Relaxed structures from a DFT study of these cases:
- cleavage on the (11-20) plane of TaN (P-6m2); WC-type structure
- the (11-20) surface of TaN (P-6m2); WC-type structure

They can include metastable forms, forms that only their symmetry keeps from distorting, and reference structures, such as a clean host or a free molecule. Many lattices were held, and may come from another functional. Learned potentials proposed many of the starting structures, and made any amorphous part.

A slab (11 N and 11 Ta atoms), relaxed in r2SCAN with the first 6 atoms held:
22
Lattice="2.8846 0 0 0 5.085 0 0 0 27.2" pbc="T T F"
Ta 0 0 12.122
N 1.442 3.39 12.122
N 1.442 0.848 13.59
Ta 0 2.543 13.59
Ta 0 0 15.058
N 1.442 3.39 15.058
Ta 0 4.98 6.333
N 1.442 3.518 6.401
N 1.442 0.872 7.693
Ta 0 2.557 7.686
Ta 0 0.003 9.184
N 1.442 3.382 9.193
Ta 0 2.54 10.647
N 1.442 0.848 10.654
N 1.442 0.848 16.525
Ta 0 2.54 16.532
Ta 0 0.003 17.995
N 1.442 3.382 17.987
N 1.442 0.872 19.486
Ta 0 2.557 19.493
N 1.442 3.518 20.778
Ta 0 4.98 20.846

A slab (11 N and 11 Ta atoms), relaxed in r2SCAN with the first 4 atoms held:
22
Lattice="2.8846 0 0 0 5.085 0 0 0 28.6" pbc="T T F"
N 1.442 0.848 13.59
Ta 0 2.543 13.59
Ta 0 0 15.058
N 1.442 3.39 15.058
Ta 0 4.926 6.351
N 1.442 0.843 7.704
Ta 0 2.549 7.688
N 1.442 3.375 9.19
Ta 0 5.08 9.182
N 1.442 0.847 10.65
Ta 0 2.543 10.65
Ta 0 0.001 12.12
N 1.442 3.39 12.12
N 1.442 0.843 16.52
Ta 0 2.539 16.527
Ta 0 0.009 18.013
N 1.442 3.387 17.979
N 1.442 0.864 19.426
Ta 0 2.544 19.492
N 1.442 3.361 20.71
Ta 0 4.965 21.204
N 1.442 0.425 22.295

A slab (11 N and 11 Ta atoms), relaxed in r2SCAN with the first 4 atoms held:
22
Lattice="2.8846 0 0 0 5.085 0 0 0 28.6" pbc="T T F"
N 1.442 0.848 13.59
Ta 0 2.543 13.59
Ta 0 0 15.058
N 1.442 3.39 15.058
N 1.442 1.467 5.885
Ta 0 0.329 6.497
Ta 1.442 2.898 7.352
Ta 0 5.047 9.194
N 1.442 3.466 9.354
N 1.442 0.892 10.625
Ta 0 2.552 10.633
Ta 0 0.014 12.119
N 1.442 3.391 12.121
N 1.442 0.84 16.514
Ta 0 2.537 16.535
N 1.442 3.383 18.006
Ta 0 5.081 18.009
N 1.442 0.88 19.332
Ta 0 2.511 19.531
N 1.442 3.123 20.811
Ta 1.442 5.034 21.222
N 0 0.425 22.304

A slab (11 N and 11 Ta atoms, net moment 1.9 μB), relaxed in r2SCAN with the first 6 atoms held:
22
Lattice="2.8846 0 0 0 5.085 0 0 0 27.2" pbc="T T F"
Ta 0 0 12.122
N 1.442 3.39 12.122
N 1.442 0.848 13.59
Ta 0 2.543 13.59
Ta 0 0 15.058
N 1.442 3.39 15.058
Ta 0 4.979 6.334
N 1.442 3.503 6.393
N 1.442 0.867 7.71
Ta 0 2.553 7.687
Ta 0 0.004 9.187
N 1.442 3.379 9.191
Ta 0 2.54 10.65
N 1.442 0.85 10.654
N 1.442 0.85 16.525
Ta 0 2.54 16.53
Ta 0 0.004 17.992
N 1.442 3.379 17.989
N 1.442 0.867 19.469
Ta 0 2.553 19.493
N 1.442 3.503 20.786
Ta 0 4.979 20.846

A slab (22 N and 22 Ta atoms, net moment 4.5 μB), relaxed in r2SCAN with the first 12 atoms held:
44
Lattice="2.8846 0 0 0 10.1701 0 0 0 27.2" pbc="T T F"
Ta 0 0 12.122
N 1.442 3.39 12.122
Ta 0 5.085 12.122
N 1.442 8.475 12.122
N 1.442 0.848 13.59
Ta 0 2.543 13.59
N 1.442 5.933 13.59
Ta 0 7.628 13.59
Ta 0 0 15.058
N 1.442 3.39 15.058
Ta 0 5.085 15.058
N 1.442 8.475 15.058
Ta 0 4.984 6.337
Ta 0 10.069 6.337
N 1.442 3.507 6.393
N 1.442 8.592 6.393
N 1.442 0.867 7.714
Ta 0 2.552 7.683
N 1.442 5.952 7.714
Ta 0 7.637 7.683
Ta 0 0.005 9.189
N 1.442 3.38 9.191
Ta 0 5.09 9.189
N 1.442 8.465 9.191
Ta 0 2.541 10.649
Ta 0 7.626 10.649
N 1.442 0.85 10.655
N 1.442 5.935 10.655
N 1.442 0.85 16.524
Ta 0 2.541 16.53
N 1.442 5.935 16.524
Ta 0 7.626 16.53
Ta 0 0.005 17.99
N 1.442 3.38 17.989
Ta 0 5.09 17.99
N 1.442 8.465 17.989
N 1.442 0.867 19.465
Ta 0 2.552 19.496
N 1.442 5.952 19.465
Ta 0 7.637 19.496
N 1.442 3.507 20.786
Ta 0 4.984 20.842
N 1.442 8.592 20.786
Ta 0 10.069 20.842

A slab (22 N and 22 Ta atoms), relaxed in r2SCAN with the first 8 atoms held:
44
Lattice="2.8846 0 0 0 10.1701 0 0 0 28.6" pbc="T T F"
N 1.441 0.848 13.59
Ta 2.884 2.543 13.59
N 1.441 5.933 13.59
Ta 2.884 7.628 13.59
Ta 2.884 0 15.058
N 1.441 3.39 15.058
Ta 2.884 5.085 15.058
N 1.441 8.475 15.058
Ta 2.884 5.051 6.258
N 1.441 3.593 6.443
N 1.441 6.529 6.399
Ta 2.884 2.554 7.718
Ta 2.884 7.346 7.742
N 1.441 0.993 7.845
Ta 2.884 0.03 9.09
N 1.441 8.484 9.12
N 1.441 3.403 9.206
Ta 2.884 5.091 9.256
N 1.441 0.829 10.628
Ta 2.884 7.633 10.637
Ta 2.884 2.532 10.654
N 1.441 5.927 10.709
N 1.441 3.381 12.13
Ta 2.884 5.079 12.149
N 1.441 8.477 12.107
Ta 2.884 10.167 12.099
N 1.441 0.848 16.539
Ta 2.884 2.54 16.548
N 1.441 5.924 16.518
Ta 2.884 7.621 16.498
N 1.441 8.469 17.938
Ta 2.884 0.005 18.01
N 1.441 3.371 18.019
Ta 2.884 5.074 17.993
N 1.441 5.945 19.442
Ta 2.884 7.633 19.391
N 1.441 0.856 19.527
Ta 2.884 2.572 19.557
N 1.441 3.535 20.802
Ta 2.884 5.096 20.929
Ta 2.884 9.888 20.904
N 1.441 6.135 22.204
N 1.441 9.07 22.248
Ta 2.884 7.593 22.389

A slab (22 N and 22 Ta atoms, net moment 3.8 μB), relaxed in r2SCAN with the first 12 atoms held:
44
Lattice="5.7692 0 0 2.8846 5.085 0 0 0 27.2" pbc="T T F"
Ta 0 0 12.122
Ta 2.885 0 12.122
N 4.327 3.39 12.122
N 7.211 3.39 12.122
N 1.442 0.848 13.59
N 4.327 0.848 13.59
Ta 2.885 2.543 13.59
Ta 5.769 2.543 13.59
Ta 0 0 15.058
Ta 2.885 0 15.058
N 4.327 3.39 15.058
N 7.211 3.39 15.058
Ta 2.885 4.98 6.332
Ta 5.769 4.98 6.332
N 4.327 3.503 6.392
N 7.211 3.503 6.392
N 1.442 0.868 7.709
N 4.327 0.868 7.709
Ta 2.885 2.554 7.687
Ta 5.769 2.554 7.687
Ta 2.885 0.005 9.186
Ta 5.769 0.005 9.186
N 4.327 3.38 9.191
N 7.211 3.38 9.191
Ta 2.885 2.54 10.649
Ta 5.769 2.54 10.649
N 1.442 0.849 10.654
N 4.327 0.849 10.654
N 1.442 0.849 16.526
N 4.327 0.849 16.526
Ta 2.885 2.54 16.53
Ta 5.769 2.54 16.53
Ta 2.885 0.005 17.993
Ta 5.769 0.005 17.993
N 4.327 3.38 17.989
N 7.211 3.38 17.989
N 1.442 0.868 19.47
N 4.327 0.868 19.47
Ta 2.885 2.554 19.493
Ta 5.769 2.554 19.493
N 4.327 3.503 20.787
N 7.211 3.503 20.787
Ta 2.885 4.98 20.847
Ta 5.769 4.98 20.847

A slab (22 N and 22 Ta atoms), relaxed in r2SCAN with the first 8 atoms held:
44
Lattice="5.7692 0 0 2.8846 5.085 0 0 0 28.6" pbc="T T F"
N 1.442 0.848 13.59
N 4.327 0.848 13.59
Ta 2.885 2.543 13.59
Ta 5.769 2.543 13.59
Ta 0 0 15.058
Ta 2.885 0 15.058
N 4.327 3.39 15.058
N 7.211 3.39 15.058
N 4.328 3.194 6.311
N 1.443 1.923 6.451
Ta 4.324 5.027 6.82
Ta 2.94 2.486 7.637
Ta 5.714 2.487 7.637
N 4.328 0.977 7.879
N 7.212 3.349 9.094
Ta 2.877 5.063 9.183
Ta 5.776 5.064 9.182
N 4.327 3.4 9.26
N 1.442 0.818 10.636
Ta 2.886 2.528 10.646
Ta 5.768 2.528 10.646
N 4.327 0.873 10.685
Ta 0.002 0 12.126
Ta 2.883 0 12.127
N 4.327 3.389 12.122
N 7.211 3.388 12.115
N 1.44 0.839 16.528
N 4.33 0.839 16.535
Ta 2.88 2.531 16.494
Ta 5.771 2.537 16.503
N 7.2 3.395 17.919
N 4.335 3.403 17.985
Ta 2.898 0.004 18.058
Ta 5.759 0.017 18.062
Ta 2.89 2.546 19.33
N 1.44 0.961 19.446
Ta 5.779 2.567 19.411
N 4.337 0.82 19.469
Ta 7.258 4.431 20.991
Ta 1.41 0.994 21.483
N 6.005 2.656 21.634
Ta 4.004 2.744 21.887
N 3.224 0.918 22.179
N 3.201 4.534 22.157
